Relaxed structures from a DFT study of the etch step (*O)3GeF + HCl(g) → (*O)2GeClF + *OH (HCl breaking the Ge-O back bond; Ge in place of the reacting Si atom) on α-cristobalite SiO2(101) with 4.9 single silanols per nm²

They can include metastable forms, forms that only their symmetry keeps from distorting, and reference structures, such as a clean host or a free molecule. Many lattices were held, and may come from another functional. Learned potentials proposed many of the starting structures, and made any amorphous part.

A slab (1 Cl, 1 F, 1 Ge, 16 H, 63 O and 31 Si atoms), relaxed in r2SCAN+rVV10 with the first 40 atoms held:
113
Lattice="12.8567 0 0 -2.0524 12.6918 0 0 0 22.5" pbc="T T F"
H 7.08 2.814 6
H 3.353 5.987 6
H -0.375 9.16 6
H 8.755 12.333 6
H 1.73 0.184 6.474
H 10.859 3.357 6.474
H 7.132 6.53 6.474
H 3.405 9.703 6.474
O 5.86 1.102 7.332
O 2.133 4.275 7.332
O 11.262 7.448 7.332
O 7.535 10.621 7.332
Si 6.589 2.542 7.355
Si 2.862 5.715 7.355
Si -0.866 8.888 7.355
Si 8.264 12.061 7.355
Si 2.254 0.295 7.843
O 9.267 0.518 7.774
Si 11.383 3.467 7.843
O 5.539 3.691 7.774
Si 7.656 6.64 7.843
O 1.812 6.864 7.774
Si 3.929 9.813 7.843
O 10.941 10.037 7.774
O 0 2.816 7.898
O 9.129 5.989 7.898
O 5.402 9.162 7.898
O 1.675 12.335 7.898
Si 5.232 0.017 8.345
O 2.383 1.84 8.29
Si 1.505 3.19 8.345
O 11.512 5.013 8.29
Si 10.634 6.363 8.345
O 7.785 8.186 8.29
Si 6.907 9.536 8.345
O 4.058 11.358 8.29
O 7.806 2.577 8.414
O 4.078 5.75 8.414
O 0.351 8.923 8.414
O 9.481 12.096 8.414
Si 10.779 11.239 8.849
Si 9.105 1.719 8.852
O 10.408 2.675 8.865
Si 5.378 4.89 8.854
O 6.679 5.847 8.865
Si 1.649 8.064 8.854
O 2.953 9.026 8.875
O -0.77 12.189 8.867
O 5.254 0.631 9.843
O 1.545 3.867 9.806
O 10.649 7.009 9.824
O 6.909 10.151 9.834
O 8.918 1.142 10.349
O 5.193 4.288 10.341
O 10.569 10.663 10.34
O 1.452 7.493 10.352
O 0.144 2.165 11.195
Si 0.874 3.607 11.244
O 9.152 5.387 11.239
Si 4.568 0.441 11.287
Si 9.97 6.786 11.268
O 5.573 8.377 11.275
Si 6.236 9.861 11.274
O 1.877 11.643 11.347
H 4.171 10.621 11.446
O 3.441 1.581 11.528
O -0.174 4.788 11.577
O 8.98 8.016 11.604
O 5.066 10.956 11.586
Si 9.479 1.38 11.848
Si 5.683 4.434 11.88
Si 1.949 7.657 11.886
Si 11.084 10.87 11.86
O 10.948 0.753 12.042
O -0.3 10.225 12.033
O 7.166 3.827 12.09
O 3.418 7.026 12.078
O 9.597 2.957 12.185
O -1.593 12.433 12.232
Si 12.485 1.123 12.331
Si 8.694 4.289 12.349
O 5.783 5.98 12.315
O 2.085 9.223 12.292
O 2.031 3.648 12.376
O 11.138 6.776 12.391
Si 4.965 7.367 12.4
O 7.41 10.01 12.373
Si 1.223 10.588 12.405
O 5.635 0.683 12.472
Si 3.304 2.704 12.704
Si -0.401 5.902 12.736
Si 8.733 9.149 12.742
O 4.636 3.61 12.797
O 0.883 6.886 12.828
O 10.024 10.128 12.831
O 8.535 0.575 12.884
Ge 6.96 0.434 13.543
O -0.169 1.81 13.795
O 8.889 4.936 13.828
O 5.076 8.028 13.873
O 1.304 11.228 13.899
H 0.733 1.758 14.149
O 2.905 1.996 14.116
O -0.746 5.171 14.148
H 9.784 4.882 14.192
H 5.96 8.219 14.211
O 8.385 8.446 14.166
H -0.349 4.307 14.312
H 3.384 1.205 14.385
H 8.777 7.586 14.353
H 2.093 11.025 14.413
F 6.789 1.731 14.655
Cl 4.67 11.385 14.716

A slab (1 Cl, 1 F, 1 Ge, 16 H, 63 O and 31 Si atoms), relaxed in r2SCAN+rVV10 with the first 40 atoms held:
113
Lattice="12.8567 0 0 -2.0524 12.6918 0 0 0 22.5" pbc="T T F"
H 7.08 2.814 6
H 3.353 5.987 6
H -0.375 9.16 6
H 8.755 12.333 6
H 1.73 0.184 6.474
H 10.859 3.357 6.474
H 7.132 6.53 6.474
H 3.405 9.703 6.474
O 5.86 1.102 7.332
O 2.133 4.275 7.332
O 11.262 7.448 7.332
O 7.535 10.621 7.332
Si 6.589 2.542 7.355
Si 2.862 5.715 7.355
Si -0.866 8.888 7.355
Si 8.264 12.061 7.355
Si 2.254 0.294 7.843
O 9.266 0.518 7.774
Si 11.383 3.467 7.843
O 5.539 3.691 7.774
Si 7.656 6.64 7.843
O 1.812 6.864 7.774
Si 3.929 9.813 7.843
O 10.942 10.037 7.774
O 0 2.816 7.898
O 9.129 5.989 7.898
O 5.402 9.162 7.898
O 1.675 12.335 7.898
Si 5.232 0.017 8.345
O 2.383 1.84 8.29
Si 1.505 3.19 8.345
O 11.512 5.013 8.29
Si 10.634 6.363 8.345
O 7.785 8.186 8.29
Si 6.907 9.536 8.345
O 4.058 11.358 8.29
O 7.806 2.577 8.414
O 4.078 5.75 8.414
O 0.351 8.923 8.414
O 9.48 12.096 8.414
Si 5.381 4.893 8.848
Si 9.104 1.717 8.856
O 10.408 2.668 8.869
O 6.677 5.854 8.862
Si 1.651 8.066 8.855
O 2.953 9.025 8.865
Si 10.778 11.238 8.851
O -0.772 12.19 8.866
O 5.267 0.621 9.848
O 1.536 3.87 9.806
O 10.656 7.043 9.808
O 6.944 10.157 9.826
O 5.221 4.278 10.328
O 10.554 10.669 10.343
O 8.888 1.117 10.357
O 1.467 7.503 10.358
H 5.439 12.024 10.742
O 0.085 2.234 11.22
Si 0.852 3.658 11.246
O 9.1 5.501 11.228
Si 9.955 6.873 11.247
Si 4.544 0.52 11.293
Si 6.242 10.045 11.277
O 5.39 8.682 11.407
O 5.261 11.347 11.41
O 1.717 11.797 11.373
O 3.517 1.76 11.495
O -0.174 4.87 11.551
O 8.987 8.123 11.564
Si 9.44 1.466 11.858
Si 5.688 4.576 11.852
Si 1.929 7.73 11.897
Si 11.063 10.91 11.862
O 9.587 3.061 12.042
O 10.896 0.819 12.086
O 5.799 6.165 12.1
O -0.334 10.255 12.052
O 7.15 3.962 12.165
O 3.391 7.108 12.163
O -1.636 12.484 12.19
Si 12.447 1.169 12.343
Si 8.699 4.382 12.334
O 2.039 9.3 12.267
O 1.994 3.7 12.391
O 11.115 6.844 12.377
Si 4.936 7.495 12.425
O 7.412 10.095 12.389
Si 1.19 10.665 12.405
O 5.635 0.731 12.46
Si 3.337 2.848 12.698
Si -0.42 5.974 12.715
Si 8.722 9.214 12.738
O 4.61 3.84 12.806
O 0.852 6.965 12.837
O 10.008 10.192 12.858
O 8.465 0.827 12.966
Ge 6.916 0.338 13.541
O -0.178 1.818 13.818
O 8.986 4.964 13.823
O 1.347 11.302 13.892
O 5.143 7.943 13.965
O 3.018 2.125 14.119
H 9.911 4.953 14.114
O -0.792 5.231 14.119
O 8.351 8.468 14.136
H 0.719 1.741 14.173
H 6.049 8.124 14.25
H -0.337 4.408 14.331
H 8.814 7.653 14.358
H 3.72 1.62 14.543
Cl 4.822 11.136 14.451
H 1.615 10.717 14.604
F 6.565 1.418 14.837
